Relaxed structures: P21 HfZrO4(001) [ferroelectric hafnia (100)] on Fm-3m TbN(100)

1 cell of HfZrO4(001) on 2 of TbN(100), with [010] along [001]; the film is strained by −2.5% and −2.9% in the plane and +2.1% along its normal. The learned potential PET-MAD placed the film on the substrate, for up to three pairs of terminations. DFT then relaxed up to 6 Å on each side of the interface, with the rest of the substrate held and the rest of the film rigid, and the same atoms of each slab alone.

The interface (8 Hf, 18 N, 32 O, 18 Tb and 8 Zr atoms), relaxed in r2SCAN+rVV10:
84
Lattice="3.4758 3.4758 0 -3.4758 3.4758 0 0 0 56" pbc="T T F"
N 1.733 1.734 6.79
Tb 0 3.474 6.757
N 1.733 5.21 6.79
Tb 0 6.95 6.757
Tb -1.734 1.739 9.13
N -0.005 3.474 9.113
N 3.47 3.474 9.113
Tb -1.734 5.214 9.13
Tb 0 0 11.573
N -1.738 1.738 11.573
N 1.738 1.738 11.573
Tb 0 3.476 11.573
N 0 0 14.031
Tb -1.738 1.738 14.031
Tb 1.738 1.738 14.031
N 0 3.476 14.031
Tb 0 0 16.488
N -1.738 1.738 16.488
N 1.738 1.738 16.488
Tb 0 3.476 16.488
N 0 0 18.946
Tb -1.738 1.738 18.946
Tb 1.738 1.738 18.946
N 0 3.476 18.946
Tb 0 0 21.404
N -1.738 1.738 21.404
N 1.738 1.738 21.404
Tb 0 3.476 21.404
N -0.018 3.46 23.848
Tb -1.716 5.213 23.828
N 0.005 0.024 23.858
Tb -1.722 1.737 23.861
N 1.599 5.17 26.131
Tb -3.42 3.476 26.333
Tb 0.049 3.465 26.277
N 1.746 1.807 26.553
O -0.907 3.307 28.306
O 2.909 3.594 28.519
Hf -1.28 5.193 28.856
Hf -1.229 1.746 29.516
O 0.73 2.154 30.064
O 0.31 5.109 30.195
O -1.379 3.348 30.908
O 2.392 4.039 31.282
Zr 0.439 3.475 31.809
Zr -2.912 3.401 32.216
O 1.195 1.853 32.731
O 0.641 5.023 33.216
O -1.08 3.285 33.515
O 2.941 3.607 34.04
Hf -1.167 5.104 34.536
Hf -1.31 1.771 34.897
O 0.664 2.404 35.391
O 0.331 5.329 35.968
O -1.408 3.593 36.118
O 2.397 4.178 36.713
Zr 0.424 3.5 37.217
Zr -2.921 3.369 37.575
O 1.238 1.872 38.079
O 0.65 5.015 38.673
O -1.089 3.276 38.824
O 2.94 3.607 39.4
Hf -1.168 5.105 39.896
Hf -1.31 1.772 40.256
O 0.663 2.405 40.751
O 0.33 5.33 41.327
O -1.408 3.594 41.478
O 2.396 4.178 42.073
Zr 0.423 3.5 42.576
Zr -2.922 3.37 42.935
O 1.237 1.873 43.439
O 0.655 5.027 43.986
O -1.095 3.296 44.255
O 2.881 3.596 44.73
Hf -1.153 5.135 45.276
Hf -1.279 1.766 45.62
O 0.653 2.243 46.202
O 0.396 5.299 46.586
O -1.322 3.543 47.056
O 2.355 3.938 47.379
Zr 0.513 3.535 48.06
Zr -2.932 3.427 48.269
O 0.676 1.815 49.053
O 0.47 5.185 49.243

The strained slab of P21 HfZrO4(001) [ferroelectric hafnia (100)] alone (8 Hf, 32 O and 8 Zr atoms), relaxed in r2SCAN+rVV10:
48
Lattice="3.4758 3.4758 0 -3.4758 3.4758 0 0 0 34.56" pbc="T T F"
O -1.256 3.442 6.784
O 2.416 3.563 6.992
Hf -1.188 5.17 7.724
Hf -1.211 1.813 7.956
O 0.638 2.166 8.629
O 0.414 5.288 8.911
O -1.321 3.555 9.417
O 2.399 4.043 9.819
Zr 0.473 3.498 10.397
Zr -2.889 3.404 10.73
O 1.206 1.863 11.282
O 0.663 5.045 11.783
O -1.059 3.294 12.041
O 2.96 3.621 12.579
Hf -1.147 5.118 13.075
Hf -1.29 1.786 13.435
O 0.683 2.418 13.93
O 0.351 5.343 14.507
O -1.388 3.607 14.657
O 2.417 4.192 15.252
Zr 0.443 3.514 15.755
Zr -2.901 3.384 16.114
O 1.257 1.887 16.618
O 0.67 5.03 17.212
O -1.069 3.29 17.363
O 2.96 3.622 17.939
Hf -1.148 5.119 18.434
Hf -1.291 1.786 18.795
O 0.683 2.419 19.289
O 0.35 5.344 19.866
O -1.389 3.608 20.016
O 2.416 4.192 20.612
Zr 0.443 3.515 21.115
Zr -2.902 3.384 21.474
O 1.257 1.887 21.978
O 0.675 5.041 22.525
O -1.075 3.31 22.793
O 2.901 3.61 23.268
Hf -1.133 5.149 23.815
Hf -1.259 1.78 24.159
O 0.673 2.257 24.741
O 0.416 5.314 25.125
O -1.302 3.557 25.595
O 2.375 3.952 25.917
Zr 0.533 3.55 26.599
Zr -2.912 3.441 26.808
O 0.696 1.829 27.591
O 0.49 5.2 27.782

The interface (8 Hf, 18 N, 32 O, 18 Tb and 8 Zr atoms), relaxed in r2SCAN+rVV10:
84
Lattice="3.4758 3.4758 0 -3.4758 3.4758 0 0 0 56" pbc="T T F"
N 1.733 1.734 6.824
Tb 0 3.474 6.79
N 1.733 5.21 6.824
Tb 0 6.95 6.79
N -0.005 3.474 9.146
N 3.47 3.474 9.146
Tb -1.734 1.739 9.163
Tb -1.734 5.214 9.163
Tb 0 0 11.606
N -1.738 1.738 11.606
N 1.738 1.738 11.606
Tb 0 3.476 11.606
N 0 0 14.064
Tb -1.738 1.738 14.064
Tb 1.738 1.738 14.064
N 0 3.476 14.064
Tb 0 0 16.522
N -1.738 1.738 16.522
N 1.738 1.738 16.522
Tb 0 3.476 16.522
N 0 0 18.98
Tb -1.738 1.738 18.98
Tb 1.738 1.738 18.98
N 0 3.476 18.98
Tb 0 0 21.437
N -1.738 1.738 21.437
N 1.738 1.738 21.437
Tb 0 3.476 21.437
Tb -1.737 1.757 23.863
Tb 1.741 1.752 23.894
N 0.02 3.482 23.891
N -0.013 6.934 23.875
N -1.784 5.098 26.182
Tb -0.007 0.051 26.296
Tb 0.003 3.52 26.367
N -1.669 1.746 26.555
O -0.147 6.117 28.33
O 0.098 2.98 28.575
Zr -1.778 2.184 28.943
Zr 1.748 2.215 29.517
O 2.216 4.165 30.099
O -1.784 3.779 30.323
O -0.045 5.542 30.87
O 0.568 2.369 31.299
Hf 0.017 0.406 31.815
Hf -0.083 4.024 32.199
O 1.854 4.615 32.718
O -1.926 4.09 33.198
O -0.191 5.841 33.473
O 0.13 2.943 34.021
Zr -1.843 2.265 34.525
Zr 1.764 2.135 34.883
O 2.447 4.113 35.387
O -1.617 3.781 35.981
O 0.12 5.517 36.132
O 0.673 2.373 36.708
Hf 0.042 0.394 37.203
Hf -0.101 4.013 37.565
O 1.872 4.646 38.059
O -1.937 4.095 38.635
O -0.199 5.835 38.786
O 0.129 2.943 39.381
Zr -1.844 2.266 39.884
Zr 1.763 2.135 40.243
O 2.446 4.114 40.747
O -1.617 3.781 41.341
O 0.119 5.518 41.492
O 0.672 2.373 42.068
Hf 0.041 0.395 42.563
Hf -0.102 4.014 42.924
O 1.871 4.647 43.418
O -1.926 4.099 43.957
O -0.179 5.827 44.214
O 0.114 2.882 44.713
Zr -1.82 2.273 45.269
Zr 1.753 2.154 45.6
O 2.276 4.083 46.19
O -1.67 3.837 46.586
O 0.061 5.58 47.083
O 0.426 2.321 47.375
Hf 0.058 0.475 48.044
Hf -0.055 3.977 48.272
O 1.808 4.103 49.02
O -1.783 3.905 49.219

The strained slab of P21 HfZrO4(001) [ferroelectric hafnia (100)] alone (8 Hf, 32 O and 8 Zr atoms), relaxed in r2SCAN+rVV10:
48
Lattice="3.4758 3.4758 0 -3.4758 3.4758 0 0 0 34.56" pbc="T T F"
O -0.015 5.674 6.786
O 0.094 2.421 6.981
Zr -1.772 2.264 7.75
Zr 1.815 2.239 7.958
O 2.213 4.079 8.647
O -1.666 3.878 8.956
O 0.101 5.595 9.439
O 0.523 2.381 9.825
Hf 0.04 0.447 10.4
Hf -0.063 4.046 10.748
O 1.873 4.613 11.291
O -1.903 4.112 11.765
O -0.17 5.861 12.038
O 0.15 2.963 12.584
Zr -1.824 2.285 13.087
Zr 1.783 2.155 13.446
O 2.466 4.133 13.95
O -1.597 3.801 14.544
O 0.139 5.537 14.694
O 0.692 2.393 15.27
Hf 0.061 0.414 15.766
Hf -0.082 4.033 16.127
O 1.891 4.666 16.621
O -1.917 4.115 17.198
O -0.18 5.855 17.348
O 0.149 2.963 17.944
Zr -1.825 2.286 18.447
Zr 1.782 2.155 18.805
O 2.465 4.134 19.309
O -1.598 3.801 19.903
O 0.139 5.537 20.054
O 0.692 2.393 20.63
Hf 0.06 0.415 21.126
Hf -0.083 4.034 21.487
O 1.89 4.667 21.981
O -1.906 4.119 22.519
O -0.16 5.847 22.777
O 0.133 2.902 23.276
Zr -1.8 2.293 23.832
Zr 1.772 2.174 24.163
O 2.296 4.103 24.752
O -1.651 3.857 25.148
O 0.08 5.6 25.645
O 0.446 2.341 25.937
Hf 0.077 0.495 26.606
Hf -0.036 3.997 26.835
O 1.827 4.122 27.582
O -1.764 3.925 27.782
